Relaxed structures from a DFT study of Nb on Sc's site at the superlattice intrinsic stacking fault on (111) in Al3Sc (Pm-3m)

They can include metastable forms and reference structures, such as a clean host or a free molecule. Learned potentials proposed many of the starting structures, and made any amorphous part.

A guest at one site (Al90NbSc29), relaxed in r2SCAN:
120
Lattice="8.6692 -5.0052 0 0 10.0104 0 -2.8897 -1.6684 23.5511" pbc="T T T"
Sc 5.781 -3.332 1.213
Al 1.447 -0.83 1.211
Al 4.336 -0.829 1.209
Al 7.225 -0.829 1.211
Al 0.002 1.673 1.211
Sc 2.891 1.672 1.208
Al 5.781 1.673 1.21
Al 1.447 4.175 1.209
Al 4.337 4.175 1.21
Al 7.226 4.175 1.21
Sc 0.002 6.678 1.213
Al 2.892 6.676 1.211
Al 7.228 -4.167 3.576
Sc 2.892 -1.666 3.57
Al 5.781 -1.662 3.576
Al 1.446 0.838 3.571
Al 4.338 0.837 3.573
Al 7.225 0.839 3.575
Sc 0 3.342 3.57
Al 2.892 3.343 3.573
Sc 5.784 3.343 3.57
Al 1.448 5.842 3.576
Al 4.337 5.843 3.575
Al 0.003 8.348 3.576
Al 4.337 -2.499 5.941
Al 7.226 -2.498 5.939
Al 2.892 0.001 5.928
Al 1.444 2.509 5.928
Al 4.34 2.509 5.927
Al 7.228 2.508 5.942
Al 0.002 5.011 5.941
Al 5.783 5.01 5.942
Al 1.447 7.511 5.939
Sc 0.004 0.006 5.952
Sc 5.779 0.007 5.952
Sc 2.892 5.006 5.952
Sc 5.784 -3.33 8.314
Al 1.461 -0.834 8.293
Al 4.324 -0.834 8.296
Al 7.23 -0.829 8.295
Al 0.006 1.687 8.293
Sc 2.895 1.675 8.259
Al 5.782 1.689 8.294
Al 1.437 4.167 8.296
Al 4.351 4.168 8.294
Al 7.227 4.176 8.298
Sc 0.006 6.679 8.314
Al 2.894 6.68 8.295
Al 7.325 -4.205 10.644
Al 5.764 -1.559 10.644
Al 7.129 0.802 10.644
Al 1.529 5.776 10.644
Al 4.256 5.778 10.644
Al 0.018 8.451 10.644
Sc 2.892 -1.685 10.662
Al 1.426 0.827 10.656
Al 4.358 0.826 10.655
Sc -0.016 3.352 10.662
Al 2.892 3.366 10.655
Sc 5.801 3.352 10.662
Sc 5.782 -3.332 12.946
Sc 0.002 6.679 12.946
Al 2.893 -3.432 12.98
Al -1.358 -0.781 12.979
Al 1.397 -0.767 12.982
Al 4.387 -0.767 12.98
Al 0.031 1.598 12.982
Al 5.754 1.6 12.982
Nb 2.892 1.673 13.013
Al -1.528 4.226 12.98
Al 1.526 4.188 12.98
Al 4.26 4.188 12.982
Al 4.337 -4.168 15.306
Al 0.002 -1.663 15.309
Sc 2.89 -1.672 15.312
Al 5.779 -1.663 15.309
Al -1.441 0.838 15.309
Al 1.462 0.847 15.308
Al 4.322 0.846 15.31
Sc -0.005 3.344 15.312
Al 2.891 3.324 15.31
Sc 5.787 3.344 15.315
Al -1.444 5.845 15.306
Al 1.447 5.841 15.309
Al 5.785 -4.999 17.672
Al 1.448 -2.501 17.673
Al 4.337 -2.501 17.67
Sc 0.007 0.007 17.656
Al 2.893 0.013 17.665
Sc 5.778 0.008 17.656
Al -1.445 2.509 17.673
Al 1.454 2.504 17.665
Al 4.331 2.504 17.666
Al 0 5.012 17.67
Sc 2.893 5.005 17.656
Al -1.44 7.515 17.672
Al 2.893 -3.333 20.033
Sc 5.783 -3.331 20.034
Al -1.441 -0.829 20.034
Al 1.446 -0.827 20.033
Al 4.34 -0.827 20.035
Al 0.004 1.67 20.033
Sc 2.893 1.674 20.032
Al 5.783 1.67 20.033
Al -1.443 4.177 20.033
Al 1.451 4.177 20.035
Al 4.335 4.178 20.033
Sc 0.003 6.679 20.034
Al 4.337 -4.166 22.398
Al 0.003 -1.663 22.396
Sc 2.893 -1.662 22.397
Al 5.783 -1.662 22.397
Al -1.441 0.839 22.396
Al 1.448 0.839 22.398
Al 4.339 0.839 22.397
Sc 0.004 3.341 22.397
Al 2.893 3.343 22.397
Sc 5.783 3.342 22.397
Al -1.442 5.844 22.398
Al 1.449 5.844 22.397

A guest at one site (Al90NbSc29), relaxed in r2SCAN:
120
Lattice="8.6692 -5.0052 0 0 10.0104 0 -2.8897 -1.6684 23.5511" pbc="T T T"
Sc 5.782 -3.333 1.208
Al 1.449 -0.831 1.208
Al 4.337 -0.832 1.207
Al 7.227 -0.83 1.208
Al 0.002 1.675 1.208
Sc 2.891 1.672 1.208
Al 5.781 1.673 1.207
Al 1.445 4.176 1.207
Al 4.336 4.175 1.207
Al 7.225 4.175 1.205
Sc 0.001 6.678 1.208
Al 2.892 6.679 1.208
Al 7.228 -4.168 3.572
Sc 2.892 -1.664 3.57
Al 5.781 -1.664 3.573
Al 1.446 0.838 3.571
Al 4.338 0.838 3.573
Al 7.225 0.838 3.571
Sc 0.002 3.341 3.57
Al 2.892 3.343 3.573
Sc 5.78 3.341 3.566
Al 1.447 5.843 3.573
Al 4.336 5.843 3.571
Al 0.002 8.348 3.572
Al 4.336 -2.498 5.935
Al 7.228 -2.497 5.934
Sc 0.004 0.006 5.947
Al 2.892 0.003 5.935
Sc 5.782 0.003 5.945
Al 1.446 2.508 5.935
Al 4.34 2.509 5.93
Al 7.224 2.509 5.932
Al 0.002 5.009 5.935
Sc 2.891 5.011 5.945
Al 5.782 5.007 5.932
Al 1.449 7.513 5.934
Sc 5.784 -3.331 8.298
Al 1.456 -0.835 8.297
Al 4.327 -0.833 8.297
Al 7.238 -0.832 8.295
Al 0.002 1.683 8.297
Sc 2.894 1.674 8.297
Al 5.783 1.683 8.28
Al 1.44 4.169 8.297
Al 4.346 4.172 8.28
Al 7.22 4.172 8.283
Sc 0.005 6.68 8.298
Al 2.896 6.689 8.295
Al 7.295 -4.21 10.633
Al 5.782 -1.572 10.639
Al 1.37 0.794 10.639
Al 4.408 0.801 10.633
Al 7.156 0.802 10.635
Sc 5.782 3.341 10.625
Al 2.895 3.421 10.633
Al 1.527 5.798 10.639
Al 4.27 5.801 10.635
Al -0.001 8.428 10.633
Sc 2.893 -1.664 10.671
Sc 0.003 3.342 10.671
Al 2.905 -3.431 12.995
Sc 5.782 -3.316 12.966
Al -1.424 -0.819 13.004
Al 1.357 -0.79 12.994
Al 4.416 -0.771 12.993
Al -0.008 1.575 12.994
Sc 2.877 1.664 12.964
Al 5.783 1.651 13.004
Al -1.521 4.236 12.995
Al 1.537 4.214 12.993
Al 4.318 4.187 13.004
Sc 0.016 6.671 12.966
Al 4.356 -4.185 15.323
Al -0.025 -1.671 15.326
Sc 2.89 -1.665 15.313
Al 5.781 -1.671 15.325
Al -1.463 0.819 15.326
Al 1.452 0.841 15.322
Al 4.343 0.865 15.325
Sc 0.001 3.34 15.313
Al 2.918 3.334 15.325
Al 1.441 5.847 15.325
Al -1.449 5.87 15.323
Nb 5.78 3.34 15.385
Al 5.783 -5.007 17.665
Al 1.441 -2.503 17.668
Al 4.346 -2.501 17.666
Sc 0.005 0.006 17.66
Al 2.891 0.014 17.666
Sc 5.782 0.004 17.661
Al -1.45 2.504 17.668
Al 1.455 2.502 17.666
Al 4.344 2.511 17.665
Al 0.004 5.019 17.666
Sc 2.892 5.01 17.661
Al -1.447 7.516 17.665
Al 2.892 -3.333 20.03
Sc 5.783 -3.336 20.032
Al -1.446 -0.832 20.032
Al 1.447 -0.826 20.029
Al 4.339 -0.829 20.031
Al 0.005 1.671 20.029
Sc 2.897 1.676 20.031
Al 5.783 1.68 20.03
Al -1.444 4.176 20.03
Al 1.449 4.178 20.031
Al 4.343 4.173 20.03
Sc 0 6.681 20.032
Al 4.34 -4.165 22.396
Al 0.003 -1.664 22.395
Sc 2.893 -1.663 22.391
Al 5.783 -1.664 22.395
Al -1.443 0.84 22.395
Al 1.448 0.839 22.396
Al 4.337 0.84 22.394
Sc 0.003 3.342 22.391
Al 2.894 3.341 22.394
Sc 5.784 3.342 22.393
Al -1.44 5.846 22.396
Al 1.448 5.845 22.395

A guest at one site (Al90NbSc29), relaxed in r2SCAN:
120
Lattice="8.6692 -5.0052 0 0 10.0104 0 -2.8897 -1.6684 23.5511" pbc="T T T"
Sc 5.781 -3.332 1.202
Al 1.446 -0.829 1.203
Al 4.338 -0.829 1.202
Al 7.225 -0.829 1.205
Al 0.002 1.672 1.203
Sc 2.892 1.673 1.198
Al 5.782 1.672 1.204
Al 1.449 4.176 1.202
Al 4.336 4.176 1.204
Al 7.225 4.175 1.203
Sc 0.002 6.678 1.202
Al 2.892 6.676 1.205
Al 7.228 -4.168 3.57
Sc 2.891 -1.664 3.566
Al 5.781 -1.661 3.57
Al 1.445 0.838 3.566
Al 4.339 0.836 3.568
Al 7.225 0.837 3.568
Sc 0.001 3.341 3.566
Al 2.891 3.345 3.568
Sc 5.781 3.341 3.566
Al 1.449 5.842 3.57
Al 4.335 5.843 3.568
Al 0.001 8.348 3.57
Al 4.335 -2.498 5.934
Al 7.227 -2.498 5.932
Sc 0.001 0.004 5.945
Al 2.891 0.003 5.933
Sc 5.781 0.004 5.946
Al 1.445 2.508 5.933
Al 4.338 2.508 5.931
Al 7.224 2.508 5.934
Al 0.001 5.008 5.934
Sc 2.891 5.009 5.946
Al 5.782 5.007 5.934
Al 1.448 7.512 5.932
Sc 5.783 -3.331 8.295
Al 1.457 -0.834 8.291
Al 4.33 -0.834 8.294
Al 7.235 -0.833 8.291
Al 0.004 1.684 8.291
Sc 2.894 1.674 8.296
Al 5.783 1.681 8.292
Al 1.44 4.172 8.294
Al 4.345 4.172 8.292
Al 7.218 4.171 8.293
Sc 0.004 6.679 8.295
Al 2.893 6.687 8.291
Al 7.297 -4.208 10.638
Al 5.782 -1.583 10.638
Al 1.377 0.798 10.639
Al 4.406 0.798 10.639
Al 7.157 0.799 10.64
Al 2.891 3.422 10.639
Al 1.517 5.803 10.638
Al 4.268 5.804 10.64
Al 0.001 8.429 10.638
Sc 2.892 -1.663 10.661
Sc 0.002 3.341 10.661
Sc 5.782 3.341 10.662
Al 2.895 -3.416 12.992
Sc 5.788 -3.335 12.975
Al -1.37 -0.788 12.994
Al 1.375 -0.786 12.996
Al 4.411 -0.79 12.99
Al 0.004 1.589 12.996
Al 5.781 1.589 12.992
Sc 2.886 1.67 12.975
Al -1.514 4.221 12.992
Al 1.518 4.219 12.99
Al 4.264 4.217 12.992
Sc 0.003 6.685 12.975
Al 4.349 -4.157 15.336
Sc 2.894 -1.666 15.329
Al 5.778 -1.678 15.338
Al 4.325 0.848 15.339
Sc 0.001 3.344 15.329
Al 2.894 3.326 15.339
Sc 5.777 3.339 15.329
Al -1.429 5.849 15.336
Al 1.433 5.848 15.338
Al 0.002 -1.669 15.352
Al -1.447 0.841 15.352
Al 1.452 0.842 15.35
Al 5.802 -5.001 17.68
Al 1.439 -2.48 17.681
Al 4.339 -2.497 17.678
Nb 0.004 0.006 17.657
Al 2.874 0.005 17.679
Sc 5.783 0.006 17.667
Al -1.432 2.491 17.681
Al 1.439 2.491 17.679
Al 4.337 2.507 17.679
Al 0.004 5.011 17.678
Sc 2.894 5.011 17.667
Al -1.432 7.53 17.68
Al 2.894 -3.325 20.023
Sc 5.78 -3.329 20.032
Al -1.431 -0.823 20.007
Al 1.438 -0.823 20.006
Al 4.332 -0.833 20.024
Al 0.004 1.662 20.006
Sc 2.897 1.676 20.032
Al 5.783 1.681 20.023
Al -1.435 4.174 20.023
Al 1.442 4.173 20.024
Al 4.344 4.173 20.023
Sc 0.004 6.675 20.032
Al 4.338 -4.165 22.39
Al 0.003 -1.657 22.384
Sc 2.889 -1.659 22.384
Al 5.782 -1.663 22.389
Al -1.437 0.836 22.384
Al 1.445 0.838 22.386
Al 4.339 0.841 22.389
Sc 0.004 3.336 22.384
Al 2.895 3.342 22.389
Sc 5.788 3.345 22.384
Al -1.441 5.844 22.39
Al 1.448 5.843 22.389

A guest at one site (Al90NbSc29), relaxed in r2SCAN:
120
Lattice="8.6692 -5.0052 0 0 10.0104 0 -2.8897 -1.6684 23.5511" pbc="T T T"
Sc 5.782 -3.338 1.198
Al 1.447 -0.828 1.201
Al 4.338 -0.831 1.199
Al 7.225 -0.831 1.201
Al 0.004 1.672 1.201
Sc 2.895 1.675 1.197
Al 5.781 1.678 1.195
Al 1.447 4.177 1.199
Al 4.341 4.172 1.195
Al 7.222 4.173 1.195
Sc -0.002 6.681 1.198
Al 2.89 6.677 1.201
Al 7.227 -4.167 3.566
Sc 2.891 -1.665 3.56
Al 5.781 -1.664 3.566
Al 1.445 0.838 3.564
Al 4.337 0.839 3.565
Al 7.227 0.84 3.565
Sc 0.001 3.341 3.56
Al 2.892 3.341 3.565
Sc 5.782 3.341 3.556
Al 1.447 5.844 3.566
Al 4.338 5.844 3.565
Al 0.002 8.347 3.566
Al 4.336 -2.498 5.929
Al 7.227 -2.497 5.928
Sc 0.003 0.005 5.942
Al 2.891 0.002 5.929
Sc 5.781 0.004 5.942
Al 1.445 2.508 5.929
Al 4.337 2.507 5.926
Al 7.227 2.507 5.928
Al 0.002 5.009 5.929
Sc 2.891 5.009 5.942
Al 5.782 5.01 5.928
Al 1.448 7.512 5.928
Sc 5.783 -3.331 8.293
Al 1.455 -0.833 8.287
Al 4.33 -0.834 8.29
Al 7.234 -0.833 8.287
Al 0.003 1.681 8.287
Sc 2.893 1.674 8.287
Al 5.783 1.682 8.287
Al 1.44 4.171 8.29
Al 4.345 4.172 8.287
Al 7.221 4.172 8.29
Sc 0.004 6.679 8.293
Al 2.893 6.686 8.287
Al 7.297 -4.207 10.635
Al 5.78 -1.582 10.635
Al 1.38 0.8 10.634
Al 4.404 0.799 10.633
Al 7.156 0.799 10.636
Al 2.891 3.419 10.633
Al 1.516 5.801 10.635
Al 4.267 5.803 10.636
Al 0.002 8.428 10.635
Sc 2.892 -1.666 10.655
Sc 0.001 3.342 10.655
Sc 5.783 3.342 10.656
Al 2.894 -3.413 12.989
Sc 5.782 -3.332 12.969
Al -1.373 -0.79 12.987
Al 1.378 -0.787 12.988
Al 4.406 -0.789 12.987
Al 0.004 1.592 12.988
Al 5.782 1.593 12.989
Sc 2.892 1.673 12.975
Al -1.512 4.217 12.989
Al 1.517 4.215 12.987
Al 4.267 4.216 12.989
Sc 0.003 6.679 12.969
Al 4.344 -4.161 15.331
Al 0 -1.671 15.334
Sc 2.891 -1.658 15.334
Al 5.782 -1.672 15.334
Al -1.45 0.84 15.334
Al 1.46 0.846 15.338
Al 4.324 0.846 15.34
Sc 0.007 3.338 15.334
Al 2.892 3.327 15.34
Sc 5.775 3.337 15.336
Al -1.434 5.847 15.331
Al 1.441 5.849 15.334
Al 5.784 -5.007 17.694
Al 1.455 -2.494 17.695
Al 4.332 -2.495 17.693
Sc -0.001 0.003 17.673
Al 2.893 0.016 17.706
Sc 5.787 0.003 17.674
Al -1.436 2.512 17.695
Al 1.457 2.503 17.706
Al 4.329 2.503 17.709
Al 0.003 5.004 17.693
Sc 2.894 5.015 17.674
Al -1.447 7.517 17.694
Al 2.894 -3.333 20.037
Sc 5.784 -3.331 20.041
Al -1.441 -0.829 20.038
Al 1.456 -0.811 20.038
Al 4.329 -0.812 20.039
Al 0.023 1.671 20.038
Nb 2.894 1.674 20.04
Al 5.765 1.672 20.038
Al -1.443 4.178 20.037
Al 1.459 4.16 20.039
Al 4.327 4.161 20.038
Sc 0.004 6.679 20.041
Al 4.331 -4.169 22.386
Al 0.002 -1.654 22.385
Sc 2.894 -1.666 22.39
Al 5.784 -1.653 22.384
Al -1.434 0.834 22.385
Al 1.456 0.844 22.373
Al 4.331 0.844 22.372
Sc 0.001 3.344 22.39
Al 2.894 3.334 22.372
Sc 5.787 3.344 22.391
Al -1.448 5.84 22.386
Al 1.457 5.841 22.384

A guest at one site (Al90NbSc29), relaxed in r2SCAN:
120
Lattice="8.6692 -5.0052 0 0 10.0104 0 -2.8897 -1.6684 23.5511" pbc="T T T"
Sc 5.778 -3.332 1.203
Al 1.44 -0.825 1.183
Al 4.331 -0.835 1.196
Al 7.233 -0.833 1.197
Al 0.002 1.664 1.183
Sc 2.895 1.675 1.204
Al 5.78 1.68 1.197
Al 1.44 4.173 1.196
Al 4.342 4.17 1.197
Al 7.233 4.179 1.181
Sc 0.001 6.675 1.203
Al 2.892 6.686 1.197
Al 7.231 -4.171 3.559
Sc 2.886 -1.661 3.557
Al 5.779 -1.663 3.563
Al 1.442 0.836 3.557
Al 4.339 0.839 3.563
Al 7.226 0.837 3.561
Sc 0.002 3.335 3.557
Al 2.893 3.343 3.563
Sc 5.785 3.343 3.556
Al 1.447 5.841 3.563
Al 4.335 5.845 3.561
Al 0.001 8.353 3.559
Al 4.334 -2.496 5.927
Al 7.229 -2.497 5.925
Sc 0.003 0.005 5.933
Al 2.892 0.001 5.926
Sc 5.781 0.004 5.937
Al 1.444 2.509 5.926
Al 4.338 2.508 5.926
Al 7.224 2.509 5.926
Al 0.002 5.006 5.927
Sc 2.891 5.01 5.937
Al 5.782 5.006 5.926
Al 1.449 7.514 5.925
Sc 5.784 -3.331 8.288
Al 1.458 -0.834 8.282
Al 4.33 -0.834 8.286
Al 7.236 -0.833 8.283
Al 0.004 1.684 8.282
Sc 2.895 1.674 8.289
Al 5.783 1.682 8.284
Al 1.44 4.172 8.286
Al 4.345 4.172 8.284
Al 7.218 4.171 8.284
Sc 0.004 6.679 8.288
Al 2.894 6.688 8.283
Al 7.297 -4.208 10.63
Al 5.78 -1.581 10.63
Al 1.377 0.798 10.631
Al 4.408 0.797 10.63
Al 7.157 0.798 10.631
Sc 5.782 3.342 10.65
Al 2.892 3.424 10.63
Al 1.518 5.802 10.63
Al 4.267 5.804 10.631
Al 0.002 8.428 10.63
Sc 2.892 -1.663 10.653
Sc 0.002 3.341 10.653
Al 2.893 -3.413 12.985
Sc 5.783 -3.332 12.962
Al -1.374 -0.79 12.984
Al 1.377 -0.788 12.984
Al 4.407 -0.79 12.983
Al 0.003 1.592 12.984
Al 5.783 1.593 12.985
Sc 2.891 1.672 12.96
Al -1.512 4.217 12.985
Al 1.517 4.216 12.983
Al 4.268 4.217 12.985
Sc 0.003 6.679 12.962
Al 4.344 -4.163 15.328
Al 0 -1.671 15.331
Sc 2.891 -1.665 15.33
Al 5.781 -1.671 15.33
Al -1.45 0.841 15.331
Al 1.455 0.843 15.327
Al 4.33 0.842 15.33
Sc 0.001 3.341 15.33
Al 2.891 3.334 15.33
Sc 5.78 3.34 15.335
Al -1.436 5.848 15.328
Al 1.44 5.847 15.33
Al 5.783 -5.005 17.693
Al 1.447 -2.499 17.69
Al 4.34 -2.497 17.688
Sc -0.001 0.003 17.679
Al 2.891 0.008 17.688
Sc 5.783 0.011 17.678
Al -1.444 2.508 17.69
Al 1.45 2.505 17.688
Al 4.342 2.51 17.695
Al 0.005 5.012 17.688
Sc 2.898 5.008 17.678
Al -1.446 7.516 17.693
Sc 5.784 -3.327 20.05
Sc 2.89 1.672 20.049
Sc 0.007 6.678 20.05
Al 2.893 -3.342 20.052
Al -1.449 -0.833 20.069
Al 1.44 -0.822 20.052
Al 4.347 -0.825 20.054
Al 0.005 1.663 20.052
Al 5.783 1.682 20.067
Al -1.45 4.181 20.052
Al 1.456 4.182 20.054
Al 4.345 4.172 20.067
Al 4.348 -4.183 22.401
Al -0.015 -1.663 22.4
Sc 2.894 -1.663 22.399
Al 5.783 -1.662 22.399
Al -1.45 0.823 22.4
Al 1.448 0.839 22.4
Al 4.348 0.856 22.399
Sc 0.004 3.343 22.399
Al 2.912 3.342 22.399
Nb 5.784 3.343 22.402
Al 1.449 5.844 22.399
Al -1.451 5.862 22.401
